Relaxed surfaces of GaIn3S4 (R3m)

Miller indices refer to the conventional cell with roughly a = 7.6 Å, c = 23.9 Å. A slab's termination, or an adsorbate's site, needn't be the most stable one. Unless it was free, the lattice is the bulk crystal's, which may come from another functional.

A (0001) slab (4 Ga, 12 In and 16 S atoms), relaxed in r2SCAN+rVV10 with the first 16 atoms held:
32
Lattice="7.6093 0 0 -3.8047 6.5899 0 0 0 27.6945" pbc="T T F"
Ga 3.805 2.197 11.112
In 0 2.146 11.234
In -1.946 5.517 11.234
In 1.946 5.517 11.234
S 3.805 0.147 12.277
S 2.03 3.221 12.277
S 5.58 3.221 12.277
S 0 0 12.514
S 0 4.393 15.18
S 1.777 1.026 15.448
S 5.832 1.026 15.448
S 3.805 4.538 15.448
In -1.858 3.32 16.481
In 1.858 3.32 16.481
In 0 6.539 16.481
Ga 0 0 16.61
S 0 0 7.173
S 3.805 0.144 7.431
S 2.027 3.223 7.431
S 5.583 3.223 7.431
In 0 2.144 8.472
In -1.948 5.518 8.472
In 1.948 5.518 8.472
Ga 3.805 2.197 8.592
Ga 0 0 19.124
In -1.851 3.324 19.243
In 1.851 3.324 19.243
In 0 6.531 19.243
S 1.78 1.027 20.282
S 5.83 1.027 20.282
S 3.805 4.535 20.282
S 0 4.393 20.552

A (11-20) slab (6 Ga, 18 In and 24 S atoms), relaxed in r2SCAN+rVV10:
48
Lattice="9.136 0 0 2.7981 11.5559 0 0 0 26.0087" pbc="T T F"
S 8.837 6.126 7.09
S 4.13 3.35 7.229
In 6.284 2.499 7.59
In 8.682 3.849 7.58
In 4.692 5.131 8.946
In 7.146 6.529 8.907
S 2.639 6.425 9.036
S 7.082 8.962 8.957
S 5.987 0.545 9.196
S 1.277 2.976 9.213
Ga 0.95 0.808 9.723
Ga 10.738 11.138 9.732
In 3.276 7.782 10.932
In 5.679 9.137 10.925
S 2.708 0.218 10.984
S 10.281 9.342 10.979
In 6.363 2.235 11.182
In 8.806 3.616 11.181
S 4.425 3.743 11.187
S 8.51 6.055 11.161
In 1.232 0.63 13.004
S 5.81 0.59 13.004
S 1.317 3.141 13.004
Ga 4.89 5.174 13.004
S 2.879 6.369 13.004
Ga 7.07 6.39 13.004
S 7.112 8.734 13.004
In 10.727 10.781 13.004
In 6.363 2.235 14.827
In 8.806 3.616 14.828
S 4.425 3.743 14.822
S 8.51 6.055 14.848
S 2.708 0.218 15.025
S 10.281 9.342 15.029
In 3.276 7.782 15.077
In 5.679 9.137 15.084
Ga 0.95 0.808 16.286
Ga 10.738 11.138 16.277
S 5.987 0.545 16.813
S 1.277 2.976 16.796
S 2.639 6.425 16.973
In 4.692 5.131 17.063
In 7.146 6.529 17.102
S 7.082 8.962 17.051
In 6.284 2.499 18.419
In 8.682 3.849 18.428
S 4.13 3.35 18.779
S 8.837 6.126 18.919

A (01-15) slab (6 Ga, 18 In and 24 S atoms), relaxed in r2SCAN+rVV10 with the first 16 atoms held:
48
Lattice="7.6093 0 0 3.8047 13.5939 0 0 0 26.0169" pbc="T T F"
S 5.582 8.242 11.053
S 9.637 8.242 11.053
In 7.609 7.98 12.522
Ga 3.805 8.097 12.596
S 7.609 5.48 12.736
In 5.664 12.332 12.769
In 9.555 12.332 12.769
S 3.805 0.339 12.892
S 3.805 5.755 12.867
S 7.609 0.36 13.171
In 1.858 5.38 14.419
In 5.751 5.38 14.419
Ga 3.805 9.578 14.626
In 7.609 9.609 14.754
S 5.58 11.092 14.964
S 9.639 11.092 14.964
S 3.805 4.142 7.3
S 2.038 0.399 7.35
S 5.571 0.399 7.35
S 7.609 4.073 7.437
In 1.951 2.889 8.101
In 5.658 2.889 8.101
In 3.805 13.313 8.638
Ga 7.609 13.426 8.747
S 3.805 10.786 8.821
S 7.609 11.05 8.931
In 5.666 10.735 10.487
In 9.552 10.735 10.487
Ga 3.805 1.272 10.725
S 2.043 2.782 10.729
S 5.566 2.782 10.729
In 7.609 1.341 10.841
S 1.798 2.886 14.757
S 5.811 2.886 14.757
In 3.805 2.177 16.09
Ga 7.609 2.645 16.212
In 5.74 7.053 16.644
In 9.479 7.053 16.644
S 7.609 13.483 16.683
S 3.805 8.636 16.829
S 7.609 8.655 17.122
S 7.609 0.918 17.585
Ga 7.609 4.548 17.833
In 5.509 12.342 17.86
In 9.71 12.342 17.86
In 3.805 4.199 18.083
S 1.827 5.648 18.825
S 5.782 5.648 18.825

A (01-18) slab (8 Ga, 24 In and 32 S atoms), relaxed in r2SCAN+rVV10 with the first 29 atoms held:
64
Lattice="7.6093 0 0 0 19.3126 0 0 0 28.4959" pbc="T T F"
In 1.946 7.565 12.406
In 5.664 7.565 12.406
In 1.858 0.423 12.625
In 5.751 0.423 12.625
S 1.777 17.219 12.637
S 5.832 17.219 12.637
S 0 9.108 12.849
S 3.805 9.072 13.126
Ga 3.805 4.493 13.672
S 3.805 14.176 13.73
In 0 4.498 13.804
S 0 14.418 13.913
In 3.805 16.668 14.023
Ga 0 16.767 14.119
S 2.03 5.909 14.307
S 5.58 5.909 14.307
In 1.859 1.568 15.139
In 5.75 1.568 15.139
S 2.028 11.223 15.37
S 5.582 11.223 15.37
In 1.946 13.739 15.358
In 5.663 13.739 15.358
S 3.805 3.111 15.582
S 0 3.076 15.859
Ga 0 17.809 16.405
S 0 8.179 16.463
In 3.805 17.814 16.537
S 1.775 19.225 17.041
S 5.834 19.225 17.041
S 1.817 10.152 7.307
S 5.792 10.152 7.307
Ga 0 9.098 7.791
S 3.805 6.831 8.274
S 0 6.885 8.371
In 3.805 9.365 8.532
S 2.03 3.885 9.916
S 5.579 3.885 9.916
In 1.965 6.418 9.886
In 5.645 6.418 9.886
S 0 0.855 11.007
In 3.805 10.597 11.08
S 3.805 1.089 11.182
In 0 3.346 11.294
Ga 3.805 3.439 11.385
S 1.87 12.118 11.423
S 5.74 12.118 11.423
Ga 0 11.08 11.682
S 3.805 8.509 16.607
In 0 10.715 16.765
Ga 3.805 10.874 16.847
In 1.917 14.869 17.879
In 5.693 14.869 17.879
In 1.877 8.026 18.158
In 5.733 8.026 18.158
S 0 16.441 18.323
S 3.805 16.362 18.606
Ga 3.805 11.916 19.113
In 0 11.603 19.413
S 1.954 13.201 19.782
S 5.656 13.201 19.782
S 3.805 10.531 20.92
In 2.217 8.52 20.99
In 5.392 8.52 20.99
S 0 9.875 21.304
